Relaxed structures from a DFT study of SiHI3 adsorbed on Si-terminated Mo5Si3(110)

They can include metastable forms and reference structures, such as a clean host or a free molecule. Learned potentials proposed many of the starting structures, and made any amorphous part.

A slab (HI3Mo30Si25), relaxed in rev-vdW-DF2 with the first 21 atoms held:
59
Lattice="10.0396 0 0 -0.743 10.012 0 0 0 25" pbc="T T F"
Si 9.141 0.834 6
Si 7.344 2.503 6
Si 5.547 4.172 6
Si 3.75 5.84 6
Si 1.953 7.509 6
Si 0.156 9.178 6
Mo 6.842 0.161 7.01
Mo 1.4 1.508 7.01
Mo 3.248 3.498 7.01
Mo 7.846 4.845 7.01
Mo -0.346 6.835 7.01
Mo 4.251 8.183 7.01
Si 4.121 0.834 7.129
Si 0.527 4.172 7.129
Si 6.973 7.509 7.129
Mo 8.93 2.409 8.058
Mo 5.758 2.597 8.058
Mo 5.335 5.746 8.058
Mo 2.164 5.935 8.058
Mo 1.741 9.083 8.058
Mo 8.61 9.272 8.058
Mo 5.003 0.017 9.429
Si 0.772 0.833 9.375
Si 7.47 0.833 9.377
Mo 3.238 1.656 9.429
Mo 1.411 3.349 9.411
Si 3.869 4.179 9.377
Si 7.226 4.179 9.392
Mo -0.362 4.995 9.444
Si 0.276 7.5 9.39
Si 3.626 7.507 9.377
Mo 6.084 8.333 9.408
Mo 7.858 6.688 9.454
Mo 8.923 2.429 10.739
Mo 5.748 2.588 10.723
Mo 5.363 5.746 10.738
Mo 2.139 5.943 10.738
Mo 1.75 9.095 10.723
Mo 8.612 9.242 10.733
Mo 6.834 0.155 11.725
Mo 1.41 1.526 11.717
Mo 3.239 3.487 11.721
Mo 4.254 8.19 11.724
Si 4.121 0.834 11.847
Si 0.564 4.137 11.774
Si 6.907 7.565 11.779
Mo 7.85 4.837 11.858
Mo -0.339 6.847 11.855
Si 9.142 0.826 12.733
Si 3.747 5.837 12.746
Si 7.318 2.467 12.786
Si 5.511 4.139 12.775
Si 1.987 7.538 12.791
Si 0.188 9.228 12.775
H 1.695 4.85 14.348
I 8.566 6.057 14.319
Si 0.631 4.923 15.399
I 0.022 2.682 16.164
I 1.34 6.445 17.186

A slab (HI3Mo30Si25), relaxed in rev-vdW-DF2 with the first 21 atoms held:
59
Lattice="10.0396 0 0 -0.743 10.012 0 0 0 25" pbc="T T F"
Si 9.141 0.834 6
Si 7.344 2.503 6
Si 5.547 4.172 6
Si 3.75 5.84 6
Si 1.953 7.509 6
Si 0.156 9.178 6
Mo 6.842 0.161 7.01
Mo 1.4 1.508 7.01
Mo 3.248 3.498 7.01
Mo 7.846 4.845 7.01
Mo -0.346 6.835 7.01
Mo 4.251 8.183 7.01
Si 4.121 0.834 7.129
Si 0.527 4.172 7.129
Si 6.973 7.509 7.129
Mo 8.93 2.409 8.058
Mo 5.758 2.597 8.058
Mo 5.335 5.746 8.058
Mo 2.164 5.935 8.058
Mo 1.741 9.083 8.058
Mo 8.61 9.272 8.058
Mo 5.011 0.011 9.444
Si 0.779 0.827 9.377
Si 7.463 0.827 9.392
Mo 3.237 1.657 9.411
Mo 1.41 3.35 9.429
Si 3.876 4.173 9.375
Si 7.218 4.173 9.378
Mo -0.354 4.989 9.429
Mo 7.861 6.685 9.408
Si 0.279 7.511 9.377
Si 3.63 7.518 9.39
Mo 6.088 8.33 9.454
Mo 8.94 2.418 10.723
Mo 5.765 2.576 10.74
Mo 5.333 5.776 10.733
Mo 2.155 5.923 10.723
Mo 1.767 9.075 10.738
Mo 8.582 9.272 10.738
Mo 1.409 1.519 11.721
Mo 3.239 3.481 11.717
Mo 7.854 4.851 11.725
Mo -0.348 6.828 11.724
Si 4.085 0.869 11.774
Si 0.527 4.172 11.848
Si 7.038 7.453 11.779
Mo 6.838 0.169 11.857
Mo 4.245 8.172 11.855
Si 5.547 4.18 12.734
Si 0.159 9.181 12.747
Si 9.177 0.868 12.775
Si 7.371 2.539 12.786
Si 3.717 5.791 12.775
Si 1.918 7.48 12.791
H 2.964 0.157 14.345
I 5.38 8.96 14.32
Si 4.021 0.08 15.4
I 4.633 2.319 16.171
I 2.561 8.568 17.182

A slab (HI3Mo30Si25), relaxed in rev-vdW-DF2 with the first 21 atoms held:
59
Lattice="10.0396 0 0 -0.743 10.012 0 0 0 25" pbc="T T F"
Si 9.141 0.834 6
Si 7.344 2.503 6
Si 5.547 4.172 6
Si 3.75 5.84 6
Si 1.953 7.509 6
Si 0.156 9.178 6
Mo 6.842 0.161 7.01
Mo 1.4 1.508 7.01
Mo 3.248 3.498 7.01
Mo 7.846 4.845 7.01
Mo -0.346 6.835 7.01
Mo 4.251 8.183 7.01
Si 4.121 0.834 7.129
Si 0.527 4.172 7.129
Si 6.973 7.509 7.129
Mo 8.93 2.409 8.058
Mo 5.758 2.597 8.058
Mo 5.335 5.746 8.058
Mo 2.164 5.935 8.058
Mo 1.741 9.083 8.058
Mo 8.61 9.272 8.058
Mo 5.006 0.015 9.429
Si 0.772 0.834 9.377
Si 7.475 0.83 9.377
Mo 3.241 1.653 9.429
Mo 1.414 3.347 9.408
Si 3.872 4.175 9.378
Si 7.227 4.178 9.392
Mo 7.859 6.683 9.444
Si 0.27 7.505 9.39
Si 3.624 7.507 9.375
Mo 6.086 8.33 9.411
Mo -0.357 4.994 9.454
Mo 8.927 2.436 10.738
Mo 5.75 2.587 10.723
Mo 5.357 5.741 10.74
Mo 2.134 5.936 10.733
Mo 1.752 9.094 10.723
Mo 8.619 9.247 10.738
Mo 6.832 0.152 11.721
Mo 1.408 1.511 11.724
Mo 3.242 3.49 11.725
Mo 4.268 8.194 11.716
Si 4.121 0.835 11.848
Si 0.588 4.111 11.779
Si 6.935 7.543 11.774
Mo 7.837 4.849 11.857
Mo -0.336 6.843 11.855
Si 9.138 0.831 12.747
Si 3.742 5.84 12.733
Si 7.313 2.466 12.775
Si 5.512 4.143 12.786
Si 2 7.546 12.776
Si 0.182 9.215 12.791
I 9 5.654 14.32
H 7.569 8.726 14.347
Si 7.714 7.669 15.398
I 5.519 6.903 16.156
I 9.176 8.485 17.19

A slab (HI3Mo30Si25), relaxed in rev-vdW-DF2 with the first 21 atoms held:
59
Lattice="10.0396 0 0 -0.743 10.012 0 0 0 25" pbc="T T F"
Si 9.141 0.834 6
Si 7.344 2.503 6
Si 5.547 4.172 6
Si 3.75 5.84 6
Si 1.953 7.509 6
Si 0.156 9.178 6
Mo 6.842 0.161 7.01
Mo 1.4 1.508 7.01
Mo 3.248 3.498 7.01
Mo 7.846 4.845 7.01
Mo -0.346 6.835 7.01
Mo 4.251 8.183 7.01
Si 4.121 0.834 7.129
Si 0.527 4.172 7.129
Si 6.973 7.509 7.129
Mo 8.93 2.409 8.058
Mo 5.758 2.597 8.058
Mo 5.335 5.746 8.058
Mo 2.164 5.935 8.058
Mo 1.741 9.083 8.058
Mo 8.61 9.272 8.058
Mo 5.009 0.009 9.408
Si 0.781 0.84 9.393
Si 7.466 0.837 9.378
Mo 1.414 3.346 9.444
Si 3.864 4.167 9.39
Si 7.218 4.169 9.375
Mo -0.359 4.992 9.411
Mo 7.857 6.689 9.428
Si 0.287 7.505 9.377
Si 3.624 7.509 9.377
Mo 6.092 8.327 9.429
Mo 3.236 1.656 9.454
Mo 8.951 2.404 10.74
Mo 5.728 2.598 10.733
Mo 5.346 5.756 10.723
Mo 2.174 5.91 10.738
Mo 1.739 9.111 10.738
Mo 8.601 9.261 10.723
Mo 6.837 0.152 11.725
Mo 7.862 4.856 11.716
Mo -0.356 6.826 11.721
Mo 4.259 8.185 11.724
Si 4.182 0.773 11.779
Si 0.49 4.206 11.774
Si 6.972 7.509 11.848
Mo 1.392 1.512 11.857
Mo 3.259 3.505 11.855
Si 7.336 2.503 12.733
Si 1.949 7.505 12.746
Si 9.107 0.805 12.786
Si 5.594 4.208 12.776
Si 3.776 5.877 12.791
Si 0.125 9.14 12.775
I 2.556 2.316 14.321
H 1.116 5.378 14.346
Si 1.267 4.326 15.4
I 9.117 3.546 16.162
I 2.732 5.145 17.187

A slab (HI3Mo30Si25), relaxed in rev-vdW-DF2 with the first 21 atoms held:
59
Lattice="10.0396 0 0 -0.743 10.012 0 0 0 25" pbc="T T F"
Si 9.141 0.834 6
Si 7.344 2.503 6
Si 5.547 4.172 6
Si 3.75 5.84 6
Si 1.953 7.509 6
Si 0.156 9.178 6
Mo 6.842 0.161 7.01
Mo 1.4 1.508 7.01
Mo 3.248 3.498 7.01
Mo 7.846 4.845 7.01
Mo -0.346 6.835 7.01
Mo 4.251 8.183 7.01
Si 4.121 0.834 7.129
Si 0.527 4.172 7.129
Si 6.973 7.509 7.129
Mo 8.93 2.409 8.058
Mo 5.758 2.597 8.058
Mo 5.335 5.746 8.058
Mo 2.164 5.935 8.058
Mo 1.741 9.083 8.058
Mo 8.61 9.272 8.058
Mo 5.003 0.017 9.427
Si 0.771 0.834 9.376
Si 7.471 0.833 9.377
Mo 3.239 1.656 9.427
Mo 1.411 3.35 9.412
Si 3.871 4.178 9.376
Si 7.229 4.179 9.393
Mo -0.362 4.996 9.445
Si 0.274 7.501 9.394
Si 3.626 7.507 9.377
Mo 6.082 8.335 9.404
Mo 7.856 6.688 9.457
Mo 8.923 2.431 10.738
Mo 5.751 2.589 10.718
Mo 5.366 5.746 10.737
Mo 2.144 5.939 10.74
Mo 1.754 9.094 10.724
Mo 8.61 9.245 10.737
Mo 6.836 0.16 11.726
Mo 1.409 1.524 11.717
Mo 3.232 3.491 11.718
Mo 4.255 8.195 11.724
Si 4.123 0.835 11.843
Si 0.554 4.146 11.776
Mo -0.329 6.836 11.85
Si 6.904 7.577 11.772
Mo 7.836 4.826 11.868
Si 9.149 0.832 12.745
Si 3.76 5.847 12.738
Si 7.32 2.464 12.783
Si 5.495 4.131 12.771
Si 1.983 7.536 12.795
Si 0.191 9.22 12.768
I 8.387 6.147 14.305
I 1.684 3.884 15.508
Si 9.49 4.623 16.164
I 7.927 2.798 16.658
H 9.565 5.515 17.361
